Relaxed structures: amorphous In79Zn11Al10 oxide

A learned potential made each cell by melting and quenching, and DFT then relaxed it at 0 K.

A cell of the glass, with its volume free (Al4In32O59Zn5), relaxed in r2SCAN+rVV10:
100
Lattice="10.8641 0 0 0 10.8641 0 0 0 10.8641" pbc="T T T"
In 3.325 10.523 0.135
O 10.363 4.293 0.189
O 7.099 4.575 0.209
Zn 0.472 9.551 0.23
In 3.617 7.5 0.324
In 0.335 2.257 0.47
In 3.076 4.141 0.483
Zn 0.135 6.142 0.61
O 4.921 9.156 0.616
O 6.729 0.618 0.696
O 9.46 9.83 0.889
O 2.166 8.876 1.157
O 9.165 1.971 1.252
In 8.739 4.071 1.633
O 0.632 0.559 1.679
O 4.799 3.553 1.653
In 6.028 5.425 1.78
O 9.198 6.276 1.807
In 8.368 8.161 1.849
O 3.87 0.704 1.866
O 1.912 3.13 1.89
O 4.283 6.511 2.123
In 5.815 10.519 2.223
O 1.075 6.187 2.366
In 9.473 0.286 2.509
In 2.11 1.142 2.992
O 6.642 7.185 3
In 1.579 8.163 2.986
O 7.106 4.267 3.107
O 7.787 9.746 3.081
O 9.992 4.075 3.385
In 1.243 4.377 3.443
O 6.424 1.257 3.494
In 4.997 2.669 3.533
O 10.405 8.392 3.556
O 5.066 9.214 3.642
In 9.98 6.246 3.744
Al 4.829 7.42 3.669
O 1.671 10.124 4.133
O 3.125 7.666 4.317
O 1.061 2.481 4.376
O 9.601 0.721 4.514
O 3.561 1.323 4.607
In 7.199 8.509 4.753
O 4.914 4.189 4.927
In 3.638 10.005 4.87
Zn 9.971 2.869 5.012
In 6.943 5.022 5.115
O 0.699 5.673 5.081
In 7.565 1.085 5.174
O 8.575 6.308 5.297
In 10.718 9.724 5.273
O 5.681 7.151 5.412
O 8.059 3.14 5.577
Zn 2.124 6.776 5.757
O 6.508 10.288 5.931
O 8.944 8.816 5.967
In 1.97 2.064 6.132
Al 4.768 3.777 6.655
O 0.84 8.153 6.707
O 3.79 9.377 6.802
O 5.577 2.125 6.888
In 9.904 6.822 6.876
O 10.859 2.685 6.985
O 0.384 10.851 6.97
O 3.107 3.503 7.116
O 8.544 0.936 7.171
O 3.314 6.249 7.154
O 6.151 4.759 7.267
O 2.89 0.781 7.471
In 4.829 7.601 7.478
In 7.925 9.736 7.509
In 5.026 0.201 7.613
In 7.481 2.924 7.633
Al 10.214 1.179 7.716
In 1.898 9.747 7.998
O 0.291 5.668 8.076
O 8.473 7.346 8.331
O 8.634 4.485 8.377
O 6.051 9.347 8.366
In 1.97 6.551 8.708
In 3.179 2.329 8.876
In 10.554 3.89 8.899
In 7.149 5.696 9.197
O 3.001 8.312 9.202
O 9.083 9.877 9.189
O 10.147 1.706 9.417
O 7.204 1.945 9.386
O 5.411 6.844 9.442
O 4.478 0.841 9.664
O 4.461 3.669 9.847
Al 9.147 8.19 9.76
O 1.623 3.156 9.913
O 1.552 10.684 9.896
Zn 6.154 8.625 10.129
O 10.746 7.719 10.308
In 8.494 0.664 10.423
O 2.321 5.937 10.687
In 5.805 2.387 10.832
O 7.75 7.784 10.777

A cell of the glass, with its volume free (Al4In32O58Zn4), relaxed in r2SCAN+rVV10:
98
Lattice="10.7768 0 0 0 10.7768 0 0 0 10.7768" pbc="T T T"
In 3.522 0.344 0.055
In 8.094 4.485 0.148
In 8.196 8.154 0.105
In 9.239 1.301 0.393
O 4.16 6.122 0.401
Al 4.928 7.857 0.42
O 10.084 7.32 0.478
O 2.731 2.867 0.624
O 1.002 5.164 0.665
O 9.358 10.034 0.779
O 7.745 2.575 0.921
O 1.753 10.245 0.913
O 0.184 2.214 1.035
O 6.502 7.721 1.268
In 2.454 6.613 1.379
In 5.968 1.792 1.707
O 3.865 8.333 1.93
O 5.207 3.738 1.974
O 4.184 0.691 2.241
In 1.484 3.669 2.186
O 8.376 5.178 2.176
In 10.113 6.51 2.458
O 6.881 0.069 2.595
Zn 0.288 1.115 2.722
O 1.199 7.397 2.838
In 2.012 9.344 2.78
In 8.884 9.938 2.798
O 2.869 5.113 2.987
In 6.958 6.605 3
O 8.726 7.872 3.178
O 9.219 1.598 3.273
In 5.092 9.714 3.254
Al 4.464 4.44 3.394
O 0.089 4.77 3.406
O 0.162 10.129 3.506
O 1.573 2.213 3.708
In 9.085 3.672 3.714
O 5.522 5.622 4.134
In 3.488 1.442 4.205
O 6.206 8.254 4.259
O 7.232 3.06 4.407
O 3.153 10.034 4.368
In 7.35 1.037 4.564
O 4.285 3.347 4.736
In 1.711 6.105 4.663
O 5.357 0.598 4.917
O 3.211 7.534 4.894
O 8.428 10.123 4.851
O 8.05 5.895 5.097
In 8.087 8.078 5.44
Zn 10.38 10.295 5.437
Zn 1.078 2.955 5.498
O 0.04 6.973 5.553
In 5.072 7.176 5.708
O 10.017 3.567 5.79
In 6.43 4.256 5.821
Al 2.875 8.935 5.978
O 1.901 4.614 6.077
O 2.655 1.735 6.286
O 1.339 9.782 6.318
In 9.659 5.549 6.52
O 9.967 0.896 6.827
O 9.388 8.853 6.833
O 4.421 9.364 6.761
In 4.568 0.713 6.947
O 5.034 5.421 6.949
In 3.525 3.76 6.977
O 6.692 7.625 7.037
O 5.358 2.72 7.254
O 7.97 4.365 7.442
O 2.485 7.686 7.372
In 0.447 8.11 7.495
O 6.512 0.312 7.791
In 1.345 0.552 7.802
In 9.561 2.835 7.766
In 8.825 10.409 8.125
O 0.756 2.488 8.335
O 10.548 6.333 8.335
In 6.62 5.928 8.449
In 5.737 9.162 8.494
O 3.211 0.568 8.735
In 3.176 6.582 8.935
O 0.115 9.861 8.921
In 6.468 2.124 8.977
O 3.046 4.455 9.015
O 8.559 1.601 9.178
O 5.154 7.271 9.294
O 7.641 9.309 9.364
O 6.273 4.16 9.728
O 9.973 4.312 9.877
O 7.986 6.303 9.939
In 1.199 3.384 10.077
Al 10.768 6.074 10.091
O 1.598 7.295 10.172
O 4.794 9.484 10.431
O 5.138 1.779 10.537
Zn 0.583 9.104 10.643
In 4.409 3.986 10.755

A cell of the glass, with its volume free (Al4In32O59Zn5), relaxed in r2SCAN+rVV10:
100
Lattice="10.9142 0 0 0 10.9142 0 0 0 10.9142" pbc="T T T"
O 2.112 7.176 0.118
O 8.764 8.881 0.09
O 6.911 5.91 0.187
In 0.322 4.516 0.392
Al 4.923 1.008 0.526
O 3.252 1.744 0.483
O 5.777 2.748 0.469
In 0.167 7.953 0.587
O 9.071 3.455 0.679
O 10.057 6.158 0.715
Zn 5.043 6.375 0.671
In 3.28 8.838 0.858
In 3.616 3.699 1.161
In 10.893 1.145 1.346
In 7.593 2.098 1.441
O 6.333 0.455 1.558
In 8.38 5.252 1.632
O 1.744 4.38 1.819
Zn 8.69 9.627 1.829
O 4.12 10.56 1.782
O 10.682 9.372 2.036
O 9.062 0.784 2.185
O 4.54 5.403 2.205
O 2.387 8.186 2.612
O 7.323 3.763 2.783
Al 5.767 10.189 2.804
O 1.221 1.616 2.881
O 8.194 6.72 3.042
O 3.893 2.895 3.142
In 3.198 0.969 3.165
O 7.461 9.656 3.331
O 5.084 8.541 3.366
In 3.41 6.591 3.528
O 10.082 4.311 3.651
In 0.987 9.291 3.709
In 1.186 3.596 3.779
In 5.475 4.088 3.804
Zn 8.822 10.897 4.06
O 5.192 0.208 4.259
In 6.76 7.567 4.251
O 0.309 7.449 4.498
O 2.09 5.299 4.599
In 9.578 6.203 4.607
O 2.496 10.545 4.65
In 8.442 3.349 4.664
O 5.21 5.928 4.744
O 10.535 10.327 4.922
O 6.448 2.802 5.112
O 8.849 1.466 5.229
In 4.169 9.359 5.279
O 2.991 7.537 5.473
O 8.541 8.01 5.5
Al 5.779 1.272 5.576
O 8.094 5.153 5.617
O 1.191 2.408 5.668
Al 1.383 6.605 5.685
O 4.246 1.977 6.117
O 5.765 8.212 6.136
Zn 10.246 8.809 6.093
In 2.537 0.928 6.544
In 10.388 0.947 6.49
O 0.083 5.499 6.475
O 6.572 0.168 6.701
In 4.496 6.535 6.71
O 0.782 7.826 6.994
In 7.507 9.075 6.968
O 3.595 10.07 7.222
In 1.071 3.798 7.344
O 2.932 5.047 7.4
Zn 7.627 5.333 7.42
O 9.322 10.116 7.476
In 4.347 3.44 7.605
O 10.278 2.635 7.703
O 1.024 0.116 7.819
O 5.688 5.285 7.887
O 2.559 2.422 8.29
In 10.346 6.581 8.291
O 8.329 7.145 8.253
In 1.8 9.074 8.274
O 6.053 2.695 8.445
O 3.557 7.623 8.371
In 6.733 0.779 8.69
O 6.734 9.324 8.874
O 8.275 4.465 9.039
In 4.644 9.373 9.032
O 0.728 5.144 9.242
In 2.719 6.002 9.394
O 0.036 8.327 9.424
In 9.418 2.825 9.528
In 9.693 10.137 9.533
O 5.098 0.335 9.846
In 1.954 1.087 9.813
In 6.305 4.224 9.845
O 8.448 0.986 9.855
O 2.765 9.906 9.984
In 7.343 7.7 10.086
O 4.192 4.885 10.37
O 0.427 2.533 10.608
O 0.366 10.827 10.673
O 5.149 8.155 10.904
